Relaxed crystal structures

Ag2ScRuO5 (I4mm), relaxed in r2SCAN:
{"group": "I4mm", "cell": {"a": 3.922, "c": 15.456}, "sites": [["Ag", "4b", 0, 0.5, 0], ["Sc", "2a", 0, 0, 0.2005], ["Ru", "2a", 0, 0, 0.7877], ["O", "2a", 0, 0, 0.0778], ["O", "2a", 0, 0, 0.6659], ["O", "2a", 0, 0, 0.9098], ["O", "4b", 0, 0.5, 0.272]]}

Ag2ScRuO5 (P-1), relaxed in r2SCAN:
{"group": "P-1", "cell": {"a": 5.452, "b": 8, "c": 8.164, "alpha": 93.95, "beta": 128.55, "gamma": 69.99}, "sites": [["Ag", "2i", 0.3811, 0.7009, 0.5026], ["Ag", "2i", 0.2072, 0.0943, 0.5068], ["Sc", "2i", 0.8037, 0.3821, -0.0008], ["Ru", "2i", 0.4013, 0.1997, -0.0033], ["O", "2i", 0.5313, 0.9713, 0.1663], ["O", "2i", 0.8696, 0.1816, 0.1794], ["O", "2i", 0.078, 0.7566, 0.1767], ["O", "2i", 0.3101, 0.3618, 0.1662], ["O", "2i", 0.6988, 0.5858, 0.1598]]}

Ag2ScRuO5 (P1), relaxed in r2SCAN:
{"group": "P1", "cell": {"a": 5.392, "b": 5.397, "c": 29.265, "alpha": 86.89, "beta": 88.63, "gamma": 60.08}, "sites": [["Ag", "1a", 0, 0, 0], ["Ag", "1a", 0.0005, 0.8347, 0.428], ["Ag", "1a", 0.0011, 0.2325, 0.2129], ["Ag", "1a", 0.3368, 0.5657, 0.2129], ["Ag", "1a", 0.3397, 0.1737, 0.428], ["Ag", "1a", 0.3414, 0.7817, 0.6032], ["Ag", "1a", 0.3526, 0.7185, 0.8283], ["Ag", "1a", 0.6719, 0.8974, 0.2129], ["Ag", "1a", 0.6802, 0.4939, 0.428], ["Ag", "1a", 0.6854, 0.6547, 0.9999], ["Ag", "1a", 0.858, 0.2629, 0.6476], ["Ag", "1a", 0.8626, 0.2189, 0.7841], ["Sc", "1a", 0.0057, 0.5327, 0.3202], ["Sc", "1a", 0.0075, 0.5911, 0.1049], ["Sc", "1a", 0.3341, 0.9375, 0.1056], ["Sc", "1a", 0.339, 0.8661, 0.3199], ["Sc", "1a", 0.6604, 0.2648, 0.1046], ["Sc", "1a", 0.6723, 0.1993, 0.3202], ["Ru", "1a", 0.0049, 0.4741, 0.5347], ["Ru", "1a", 0.029, 0.3666, 0.8951], ["Ru", "1a", 0.1905, 0.5718, 0.7148], ["Ru", "1a", 0.5292, 0.9107, 0.7147], ["Ru", "1a", 0.6696, 0.1377, 0.535], ["Ru", "1a", 0.6839, 0.034, 0.8951], ["O", "1a", 0.0013, 0.9415, 0.0694], ["O", "1a", 0.0043, 0.2108, 0.2847], ["O", "1a", 0.0078, 0.8547, 0.3574], ["O", "1a", 0.2434, 0.2517, 0.6797], ["O", "1a", 0.2489, 0.8422, 0.7505], ["O", "1a", 0.3325, 0.2736, 0.0713], ["O", "1a", 0.3354, 0.5883, 0.1427], ["O", "1a", 0.3384, 0.5426, 0.2847], ["O", "1a", 0.3385, 0.197, 0.4988], ["O", "1a", 0.3397, 0.1866, 0.3574], ["O", "1a", 0.3406, 0.4085, 0.5686], ["O", "1a", 0.3535, 0.0953, 0.8595], ["O", "1a", 0.3562, 0.3033, 0.9285], ["O", "1a", 0.4684, 0.643, 0.6778], ["O", "1a", 0.4798, 0.2308, 0.7489], ["O", "1a", 0.6648, 0.6102, 0.0693], ["O", "1a", 0.6716, 0.5228, 0.3574], ["O", "1a", 0.6724, 0.8768, 0.2847], ["O", "1a", 0.6726, 0.9167, 0.1427], ["O", "1a", 0.7227, 0.4307, 0.4988], ["O", "1a", 0.7249, 0.7949, 0.5688], ["O", "1a", 0.7359, 0.6883, 0.9299], ["O", "1a", 0.7434, 0.3201, 0.8583], ["O", "1a", 0.8602, 0.6119, 0.7489], ["O", "1a", 0.8596, 0.8674, 0.6796], ["O", "1a", 0.9509, 0.1814, 0.5704], ["O", "1a", 0.9558, 0.817, 0.4988], ["O", "1a", 0.9669, 0.7091, 0.86], ["O", "1a", 0.9718, 0.0727, 0.9298], ["O", "1a", 0.9972, 0.254, 0.1427]]}

Ag2ScRuO5 (P2/c), relaxed in r2SCAN:
{"group": "P2/c", "cell": {"a": 6.505, "b": 30.504, "c": 5.425, "beta": 106.93}, "sites": [["Ru", "2e", 0, 0.0244, 0.25], ["Ru", "2e", 0, 0.1207, 0.25], ["Ru", "2e", 0, 0.8308, 0.25], ["Ru", "2e", 0, 0.731, 0.25], ["Sc", "2e", 0, 0.3139, 0.25], ["Sc", "2e", 0, 0.6314, 0.25], ["Sc", "2e", 0, 0.4205, 0.25], ["Sc", "2e", 0, 0.5263, 0.25], ["O", "4g", 0.1686, 0.0183, 0.6131], ["O", "4g", 0.168, 0.0724, 0.1947], ["O", "4g", 0.1681, 0.1267, 0.6137], ["O", "4g", 0.1682, 0.1628, 0.1122], ["O", "4g", 0.1694, 0.2172, 0.6857], ["O", "4g", 0.1742, 0.2693, 0.107], ["O", "4g", 0.1658, 0.3135, 0.6484], ["O", "4g", 0.1655, 0.3681, 0.1435], ["O", "4g", 0.1666, 0.4205, 0.6443], ["O", "4g", 0.1662, 0.4736, 0.1432], ["Ag", "2f", 0.5, 0.9785, 0.25], ["Ag", "2f", 0.5, 0.8792, 0.25], ["Ag", "2f", 0.5, 0.1703, 0.25], ["Ag", "2f", 0.5, 0.7812, 0.25], ["Ag", "2f", 0.5, 0.2671, 0.25], ["Ag", "2f", 0.5, 0.3687, 0.25], ["Ag", "2f", 0.5, 0.5783, 0.25], ["Ag", "2f", 0.5, 0.4734, 0.25]]}

Ag2ScRuO5 (P1), relaxed in r2SCAN:
{"group": "P1", "cell": {"a": 5.382, "b": 5.383, "c": 28.639, "alpha": 92.92, "beta": 92.34, "gamma": 119.9}, "sites": [["Ag", "1a", 0, 0, 0], ["Ag", "1a", 0.0153, 0.0443, 0.7738], ["Ag", "1a", 0.0608, 0.0674, 0.1444], ["Ag", "1a", 0.1485, 0.8204, 0.3326], ["Ag", "1a", 0.2519, 0.2727, 0.5532], ["Ag", "1a", 0.3564, 0.7246, 0.7738], ["Ag", "1a", 0.425, 0.4651, 0.9539], ["Ag", "1a", 0.4897, 0.5025, 0.3326], ["Ag", "1a", 0.5853, 0.9394, 0.5532], ["Ag", "1a", 0.6954, 0.3852, 0.7738], ["Ag", "1a", 0.8076, 0.1614, 0.3326], ["Ag", "1a", 0.9186, 0.606, 0.5532], ["Sc", "1a", 0.2002, 0.5504, 0.4429], ["Sc", "1a", 0.3036, 0.9949, 0.6634], ["Sc", "1a", 0.5336, 0.2171, 0.4429], ["Sc", "1a", 0.6369, 0.6616, 0.6634], ["Sc", "1a", 0.8669, 0.8837, 0.4429], ["Sc", "1a", 0.9702, 0.3283, 0.6634], ["Ru", "1a", 0.0772, 0.7762, 0.8832], ["Ru", "1a", 0.3524, 0.6932, 0.0674], ["Ru", "1a", 0.4303, 0.7728, 0.2224], ["Ru", "1a", 0.6886, 0.3565, 0.0671], ["Ru", "1a", 0.7421, 0.1108, 0.8836], ["Ru", "1a", 0.7638, 0.4392, 0.2224], ["O", "1a", 0.0049, 0.3979, 0.0299], ["O", "1a", 0.0072, 0.0397, 0.846], ["O", "1a", 0.0369, 0.6682, 0.1009], ["O", "1a", 0.0409, 0.4594, 0.9176], ["O", "1a", 0.0819, 0.4683, 0.1895], ["O", "1a", 0.1148, 0.7397, 0.2607], ["O", "1a", 0.183, 0.8662, 0.4057], ["O", "1a", 0.2177, 0.2359, 0.4804], ["O", "1a", 0.2863, 0.3097, 0.6262], ["O", "1a", 0.321, 0.6794, 0.7009], ["O", "1a", 0.3932, 0.8051, 0.846], ["O", "1a", 0.3936, 0.0068, 0.03], ["O", "1a", 0.4157, 0.421, 0.1006], ["O", "1a", 0.4259, 0.0763, 0.9176], ["O", "1a", 0.4607, 0.0896, 0.1895], ["O", "1a", 0.5004, 0.5107, 0.2607], ["O", "1a", 0.5152, 0.5307, 0.4057], ["O", "1a", 0.551, 0.9025, 0.4804], ["O", "1a", 0.6112, 0.6147, 0.0282], ["O", "1a", 0.6197, 0.9764, 0.6263], ["O", "1a", 0.6533, 0.3471, 0.7009], ["O", "1a", 0.663, 0.043, 0.1008], ["O", "1a", 0.7029, 0.7106, 0.1896], ["O", "1a", 0.7295, 0.1251, 0.2607], ["O", "1a", 0.7716, 0.4236, 0.8461], ["O", "1a", 0.8174, 0.8537, 0.9199], ["O", "1a", 0.8507, 0.1984, 0.4057], ["O", "1a", 0.8843, 0.5692, 0.4804], ["O", "1a", 0.953, 0.643, 0.6263], ["O", "1a", 0.9887, 0.0148, 0.7009]]}

Ag2ScRuO5 (C2/m), relaxed in r2SCAN:
{"group": "C2/m", "cell": {"a": 5.415, "b": 9.359, "c": 28.941, "beta": 86.46}, "sites": [["Ag", "2a", 0, 0, 0], ["Ru", "4g", 0, 0.332, 0], ["O", "4i", 0.4045, 0, 0.039], ["O", "8j", 0.7926, 0.1926, 0.0357], ["Ag", "4i", 0.6392, 0, 0.1032], ["Ru", "8j", 0.6084, 0.3332, 0.1742], ["O", "4i", 0.2332, 0, 0.1413], ["O", "8j", 0.8111, 0.1912, 0.1412], ["O", "4i", 0.9796, 0, 0.2116], ["O", "8j", 0.4037, 0.1918, 0.2115], ["Ag", "4i", 0.9132, 0, 0.2827], ["Ag", "8j", 0.9015, 0.3296, 0.2826], ["Sc", "4i", 0.2027, 0, 0.3914], ["Sc", "8j", 0.2027, 0.3333, 0.3914], ["O", "4i", 0.8805, 0, 0.3547], ["O", "8j", 0.8821, 0.3339, 0.3547], ["O", "4i", 0.5237, 0, 0.4281], ["O", "8j", 0.5237, 0.3333, 0.428], ["Ag", "2d", 0, 0.5, 0.5], ["Ag", "4h", 0, 0.1667, 0.5]]}

Ag2ScRuO5 (P21/c), relaxed in r2SCAN:
{"group": "P2_1/c", "cell": {"a": 6.261, "b": 12.696, "c": 6.097, "beta": 105.43}, "sites": [["Ag", "2a", 0, 0, 0], ["Ag", "2c", 0, 0, 0.5], ["Ag", "4e", -0.0265, 0.2601, 0.2497], ["Ru", "4e", 0.47, 0.107, 0.1197], ["Sc", "4e", 0.4747, 0.117, 0.6159], ["O", "4e", 0.6227, 0.2371, 0.1601], ["O", "4e", 0.6601, 0.0465, 0.4105], ["O", "4e", 0.6575, 0.0451, 0.9253], ["O", "4e", 0.2681, 0.1382, 0.2917], ["O", "4e", 0.2735, 0.144, 0.8326]]}

Ag2ScRuO5 (P-1), relaxed in r2SCAN:
{"group": "P-1", "cell": {"a": 6.223, "b": 12.73, "c": 6.123, "alpha": 89.97, "beta": 104.7, "gamma": 88.08}, "sites": [["Sc", "1a", 0, 0, 0], ["Sc", "1b", 0, 0, 0.5], ["Ru", "2i", 0.9528, 0.2202, 0.2374], ["Sc", "2i", 0.9639, 0.2255, 0.7402], ["Ru", "2i", -0.0003, 0.4997, 0.2511], ["O", "2i", 0.144, 0.1519, 0.0459], ["O", "2i", 0.1472, 0.1516, 0.5289], ["O", "2i", 0.8193, 0.0721, 0.2034], ["O", "2i", 0.8235, 0.0701, 0.7044], ["O", "2i", 0.7592, 0.2573, 0.9577], ["O", "2i", 0.7586, 0.2573, 0.4182], ["O", "2i", 0.1033, 0.3484, 0.2772], ["O", "2i", 0.1284, 0.3623, 0.7823], ["O", "2i", 0.797, 0.4746, 0.9359], ["O", "2i", 0.7961, 0.4742, 0.4594], ["Ag", "2i", 0.4793, 0.1098, 0.1256], ["Ag", "2i", 0.4859, 0.1112, 0.6172], ["Ag", "2i", 0.4722, 0.3727, 0.3622], ["Ag", "2i", 0.4838, 0.3825, 0.8683]]}

Ag2ScRuO5 (Cm), relaxed in r2SCAN:
{"group": "Cm", "cell": {"a": 5.389, "b": 9.322, "c": 28.662, "beta": 95.64}, "sites": [["Sc", "2a", 0, 0, 0], ["Sc", "4b", -0.0002, 0.3333, -0.0004], ["O", "2a", 0.3535, 0, 0.0372], ["O", "4b", 0.3522, 0.3329, 0.0372], ["O", "2a", 0.6488, 0, 0.9626], ["O", "4b", 0.6464, 0.3341, 0.9626], ["Ag", "2a", 0.3912, 0, 0.11], ["Ag", "4b", 0.3904, 0.3331, 0.11], ["Sc", "2a", 0.1147, 0, 0.2199], ["Sc", "4b", 0.1149, 0.3333, 0.2203], ["O", "2a", 0.4295, 0, 0.183], ["O", "4b", 0.4283, 0.3329, 0.183], ["O", "2a", 0.8027, 0, 0.2576], ["O", "4b", 0.8005, 0.3341, 0.2576], ["Ag", "2a", 0.8337, 0, 0.3305], ["Ag", "4b", 0.8435, 0.3303, 0.3305], ["Ru", "4b", 0.2349, 0.3323, 0.4401], ["O", "2a", 0.8298, 0, 0.4028], ["O", "4b", 0.4047, 0.1905, 0.4027], ["O", "2a", 0.6399, 0, 0.4761], ["O", "4b", 0.0589, 0.1924, 0.4743], ["Ag", "2a", 0.2705, 0, 0.5109], ["Ag", "2a", 0.7698, 0, 0.5577], ["Ru", "4b", 0.8066, 0.3315, 0.6241], ["O", "2a", 0.1761, 0, 0.5851], ["O", "4b", 0.5896, 0.1954, 0.5867], ["O", "2a", 0.4448, 0, 0.6573], ["O", "4b", 0.0099, 0.1872, 0.6577], ["Ag", "2a", 0.8429, 0, 0.7013], ["Ru", "4b", 0.8844, 0.3333, 0.7793], ["O", "2a", 0.2462, 0, 0.7464], ["O", "4b", 0.6776, 0.1894, 0.7464], ["O", "2a", 0.519, 0, 0.8175], ["O", "4b", 0.0973, 0.1927, 0.8175], ["Ag", "2a", 0.6015, 0, 0.8894], ["Ag", "4b", 0.6126, 0.3297, 0.8894]]}

Ag2ScRuO5 (P-1), relaxed in r2SCAN:
{"group": "P-1", "cell": {"a": 6.382, "b": 12.52, "c": 6.147, "alpha": 88.13, "beta": 95.08, "gamma": 86.73}, "sites": [["Ru", "2i", 0.9254, 0.1014, 0.1132], ["Ru", "2i", 0.9602, 0.3912, 0.6292], ["Sc", "2i", 0.9203, 0.1104, 0.6071], ["Sc", "2i", 0.9577, 0.3818, 0.1265], ["O", "2i", 0.0725, 0.2316, 0.1335], ["O", "2i", 0.0909, 0.254, 0.6429], ["O", "2i", 0.1199, 0.0537, 0.3714], ["O", "2i", 0.1405, 0.4436, 0.8829], ["O", "2i", 0.1312, 0.0545, 0.8952], ["O", "2i", 0.1416, 0.4459, 0.3994], ["O", "2i", 0.7246, 0.1345, 0.3183], ["O", "2i", 0.7691, 0.3669, 0.8425], ["O", "2i", 0.7324, 0.1395, 0.86], ["O", "2i", 0.773, 0.3608, 0.3839], ["Ag", "2i", 0.3959, 0.175, 0.2554], ["Ag", "2i", 0.4025, 0.1825, 0.7819], ["Ag", "2i", 0.4571, 0.4047, 0.8696], ["Ag", "2i", 0.4559, 0.3949, 0.3853]]}

Ag2ScRuO5 (Pnma), relaxed in r2SCAN:
{"group": "Pnma", "cell": {"a": 5.493, "b": 15.122, "c": 5.533}, "sites": [["Ag", "8d", 0.4657, 0.122, 0.0133], ["Ru", "4a", 0, 0, 0], ["Sc", "4c", 0.9622, 0.25, 0.9526], ["O", "8d", 0.2853, 0.9782, 0.2104], ["O", "8d", 0.0219, 0.1263, 0.0714], ["O", "4c", 0.6182, 0.25, 0.8643]]}

Ag2ScRuO5 (C2/m), relaxed in r2SCAN:
{"group": "C2/m", "cell": {"a": 12.917, "b": 6.257, "c": 11.397, "beta": 94.69}, "sites": [["Ag", "4i", 0.2491, 0, 0.9968], ["Ag", "4i", 0.2505, 0, 0.5034], ["Ag", "8j", 0.1775, 0.2442, 0.7657], ["Sc", "4g", 0, 0.2491, 0], ["Sc", "4i", 0.0779, 0, 0.2376], ["Ru", "4h", 0, 0.2474, 0.5], ["Ru", "4i", 0.4284, 0, 0.7638], ["O", "4i", 0.0194, 0, 0.3949], ["O", "4i", 0.0989, 0, 0.0526], ["O", "4i", 0.3994, 0, 0.9393], ["O", "4i", 0.4769, 0, 0.609], ["O", "8j", 0.0264, 0.2606, 0.8205], ["O", "8j", 0.1436, 0.2513, 0.5495], ["O", "8j", 0.167, 0.2711, 0.2716]]}
